Relaxed point defects in CdZn3Se4 (P-43m)

Each is one defect in a periodic cell, named by the atoms that it adds and removes. Nearby atoms may have rearranged, and its site needn't be the most stable one. Unless it was free, the lattice is the bulk crystal's, which may come from another functional.

One interstitial Ni atom (Cd6NiSe24Zn18, charge +2, atomic moments summing to 1.8 μB), relaxed in r2SCAN:
49
Lattice="-5.783 -5.783 5.783 -5.783 5.783 5.783 -5.783 0 -11.566" pbc="T T T"
Se -7.293 -1.507 -10.027
Se -7.345 1.49 -7.285
Zn -8.703 -2.909 -5.921
Cd -5.679 0.088 -5.892
Zn -8.699 2.882 -5.78
Se -7.242 -1.522 -4.319
Se -10.068 1.5 -4.283
Se -10.045 -4.257 -4.245
Zn -11.731 -2.901 -2.917
Ni -8.67 -2.788 -2.888
Zn -2.867 -0.005 -2.877
Zn -8.675 0.075 -2.891
Zn -11.561 2.881 -2.913
Zn -5.793 2.878 -2.869
Se -13.073 1.495 -1.551
Se -7.301 -4.261 -1.537
Se -15.825 -1.512 -1.512
Se -10.117 -1.52 -1.465
Se -4.237 -1.489 -1.482
Se -7.286 1.501 -1.497
Se -10.055 4.224 -1.507
Cd -5.764 0.006 0.019
Zn -8.653 2.881 0.001
Zn -8.653 -2.915 0.132
Cd -11.668 0.085 0.101
Se -13.078 -1.557 1.508
Se -7.275 -1.5 1.524
Se -10.011 1.492 1.504
Se -4.277 1.531 1.514
Se -7.308 4.273 1.509
Se -10.065 -4.29 1.552
Zn -5.787 -2.898 2.892
Zn -14.458 -0.123 2.891
Zn -8.646 -0.005 2.909
Zn -2.927 -0.001 2.867
Zn -11.404 2.886 2.915
Zn -5.787 2.888 2.892
Se -10.058 -1.512 4.242
Se -7.301 -4.243 4.273
Se -4.297 -1.497 4.253
Se -7.298 1.528 4.266
Cd -5.886 5.691 5.684
Zn -8.7 -2.893 5.778
Cd -5.806 0.008 5.762
Zn -8.65 2.891 5.785
Cd -11.455 -0.094 5.881
Se -7.332 -1.49 7.264
Se -10.05 1.544 7.294
Zn -8.7 -0.003 8.658

One interstitial Ni atom (Cd6NiSe24Zn18, charge +4, atomic moments summing to 3.2 μB), relaxed in r2SCAN:
49
Lattice="-5.783 -5.783 5.783 -5.783 5.783 5.783 -5.783 0 -11.566" pbc="T T T"
Se -7.287 1.466 -7.305
Zn -8.669 -2.741 -5.785
Cd -5.768 -0.002 -5.76
Zn -8.67 2.752 -5.785
Se -9.98 -4.359 -4.337
Se -7.268 -1.509 -4.263
Se -10.061 1.469 -4.266
Zn -11.422 3.003 -3.012
Zn -8.636 -0.01 -2.914
Zn -2.913 0.002 -2.884
Zn -11.706 -2.783 -2.778
Zn -5.637 2.783 -2.792
Se -9.992 -1.575 -1.577
Se -7.271 -4.247 -1.497
Se -4.286 -1.491 -1.516
Se -7.307 1.552 -1.546
Se -10.046 4.252 -1.475
Se -15.771 -1.442 -1.429
Se -13.145 1.424 -1.449
Zn -8.624 -2.886 0.033
Ni -14.453 0.016 -0.005
Cd -11.342 -0.023 -0.015
Cd -5.782 0.027 -0.008
Cd -0.22 -0.022 0.008
Zn -8.629 2.892 0.03
Se -13.141 -1.442 1.427
Se -10.035 -4.26 1.485
Se -7.278 -1.491 1.514
Se -10.017 1.539 1.531
Se -4.26 1.545 1.54
Se -7.301 4.314 1.519
Zn -5.936 2.773 2.773
Zn -5.786 -2.892 2.892
Zn -8.653 0.001 2.877
Zn -2.924 -0.011 2.906
Zn -11.558 2.891 2.886
Zn -14.424 -0.013 3.042
Se -7.332 -4.244 4.248
Se -10.051 -1.47 4.258
Se -4.292 -1.51 4.26
Se -7.317 1.523 4.294
Zn -8.722 -2.892 5.744
Cd -5.794 -0.004 5.749
Zn -8.725 2.897 5.748
Cd -11.562 0.002 5.78
Se -7.303 -1.532 7.25
Se -10.076 1.532 7.28
Se -7.353 4.208 7.353
Zn -8.699 -0.011 8.519

One interstitial Ni atom (Cd6NiSe24Zn18, charge -2), relaxed in r2SCAN:
49
Lattice="-5.783 -5.783 5.783 -5.783 5.783 5.783 -5.783 0 -11.566" pbc="T T T"
Se -9.969 -1.615 -7.294
Se -7.319 1.427 -7.337
Zn -8.437 -3.104 -5.887
Cd -11.452 -5.694 -5.76
Cd -11.483 -0.123 -5.759
Cd -5.803 -0.063 -5.775
Zn -8.666 2.752 -5.833
Se -10.068 1.491 -4.291
Se -10.215 -4.115 -4.118
Se -7.408 -1.335 -4.143
Ni -7.862 -3.695 -3.702
Zn -11.529 2.942 -3.006
Zn -2.845 -0.052 -2.892
Zn -5.763 2.733 -2.91
Zn -11.623 -2.742 -2.724
Zn -8.826 0.01 -2.718
Se -12.999 1.427 -1.857
Se -4.264 -1.576 -1.579
Se -10.013 4.279 -1.552
Se -15.798 -1.505 -1.514
Se -7.268 1.487 -1.455
Se -7.465 -4.101 -1.368
Se -10.308 -1.288 -1.265
Cd -5.774 -0.097 -0.029
Zn -8.573 2.947 -0.017
Zn -8.863 -2.74 0.053
Cd -12.197 0.631 0.628
Se -13.025 -1.807 1.45
Se -1.493 -1.464 1.418
Se -10.022 -4.359 1.529
Se -9.744 1.462 1.475
Se -4.289 1.475 1.488
Se -7.188 4.315 1.497
Se -7.251 -1.551 1.558
Zn -14.312 -0.084 2.735
Zn -11.476 2.746 2.699
Zn -2.903 -0.059 2.85
Zn -5.745 -2.929 2.892
Zn -8.53 -0.014 2.932
Zn -5.752 2.892 2.9
Se -10.063 -1.523 4.21
Se -7.283 -4.294 4.26
Se -7.189 1.493 4.339
Cd -11.612 0.069 5.616
Zn -8.718 -2.924 5.73
Zn -8.649 2.898 5.746
Se -7.352 -1.567 7.227
Se -10.084 1.513 7.199
Zn -8.71 -0.03 8.52

One interstitial Ni atom (Cd6NiSe24Zn18, charge +1, atomic moments summing to 0.9 μB), relaxed in r2SCAN:
49
Lattice="-5.783 -5.783 5.783 -5.783 5.783 5.783 -5.783 0 -11.566" pbc="T T T"
Se -7.312 1.489 -7.284
Zn -8.654 -2.857 -5.91
Cd -5.682 0.039 -5.867
Zn -8.681 2.871 -5.782
Se -10.148 -4.295 -4.277
Se -7.286 -1.435 -4.284
Se -10.059 1.504 -4.281
Ni -8.172 -3.454 -3.442
Zn -11.626 -2.868 -2.856
Zn -8.715 0.034 -2.852
Zn -2.875 -0.008 -2.898
Zn -11.58 2.878 -2.945
Zn -5.792 2.868 -2.886
Se -15.794 -1.538 -1.548
Se -10.075 -1.512 -1.496
Se -4.25 -1.509 -1.513
Se -13.064 1.506 -1.544
Se -7.292 1.507 -1.501
Se -10.05 4.207 -1.523
Se -7.282 -4.29 -1.429
Zn -8.707 -2.863 0.048
Cd -11.584 0.023 0.017
Cd -5.775 -0.015 -0.005
Zn -8.639 2.882 0.016
Se -10.054 -4.282 1.53
Se -13.058 -1.549 1.492
Se -7.287 -1.511 1.514
Se -1.515 -1.506 1.5
Se -10.024 1.498 1.504
Se -4.267 1.504 1.497
Se -7.278 4.279 1.504
Zn -5.792 -2.904 2.881
Zn -14.422 -0.133 2.916
Zn -8.644 0 2.898
Zn -2.896 -0.001 2.872
Zn -11.462 2.888 2.878
Zn -5.771 2.876 2.877
Se -10.023 -1.543 4.231
Se -4.289 -1.502 4.243
Se -7.292 -4.272 4.261
Se -7.28 1.517 4.265
Cd -5.817 5.686 5.672
Zn -8.67 -2.909 5.781
Cd -11.441 -0.086 5.82
Cd -5.788 -0.007 5.778
Zn -8.66 2.883 5.769
Se -7.3 -1.516 7.28
Se -10.041 1.529 7.292
Zn -8.665 0.001 8.646

One interstitial Ni atom (Cd6NiSe24Zn18, charge +3, atomic moments summing to 2.4 μB), relaxed in r2SCAN:
49
Lattice="-5.783 -5.783 5.783 -5.783 5.783 5.783 -5.783 0 -11.566" pbc="T T T"
Se -7.299 -1.506 -10.024
Se -7.358 1.482 -7.283
Zn -8.678 -2.891 -5.966
Cd -5.675 0.113 -5.899
Zn -8.715 2.895 -5.8
Se -7.307 -1.541 -4.256
Se -10.078 1.517 -4.305
Se -10.034 -4.261 -4.249
Zn -11.753 -2.895 -2.901
Ni -8.675 -2.883 -2.89
Zn -2.859 -0.004 -2.862
Zn -8.676 0.162 -2.892
Zn -11.561 2.888 -2.926
Zn -5.793 2.89 -2.86
Se -13.061 1.484 -1.571
Se -7.322 -4.262 -1.53
Se -10.046 -1.542 -1.526
Se -4.239 -1.494 -1.483
Se -7.273 1.517 -1.479
Se -10.072 4.212 -1.484
Cd -5.759 -0.001 0.02
Zn -8.636 2.894 0.018
Cd -11.675 0.116 0.115
Zn -8.677 -2.894 0.182
Se -13.064 -1.568 1.484
Se -7.271 -1.495 1.533
Se -9.995 1.485 1.504
Se -4.279 1.535 1.506
Se -7.307 4.282 1.523
Se -10.078 -4.3 1.571
Zn -5.786 -2.901 2.892
Zn -14.459 -0.18 2.893
Zn -8.629 -0.001 2.929
Zn -2.938 0 2.85
Zn -11.385 2.89 2.905
Zn -5.785 2.882 2.891
Se -10.052 -1.507 4.236
Se -4.298 -1.494 4.247
Se -7.302 -4.232 4.272
Se -7.29 1.533 4.275
Cd -5.917 5.667 5.655
Zn -8.704 -2.894 5.775
Cd -5.807 0.001 5.76
Zn -8.649 2.887 5.787
Cd -11.429 -0.117 5.908
Se -7.328 -1.494 7.264
Se -10.051 1.553 7.293
Zn -8.709 -0.004 8.639
Se -10.042 -1.502 10.04
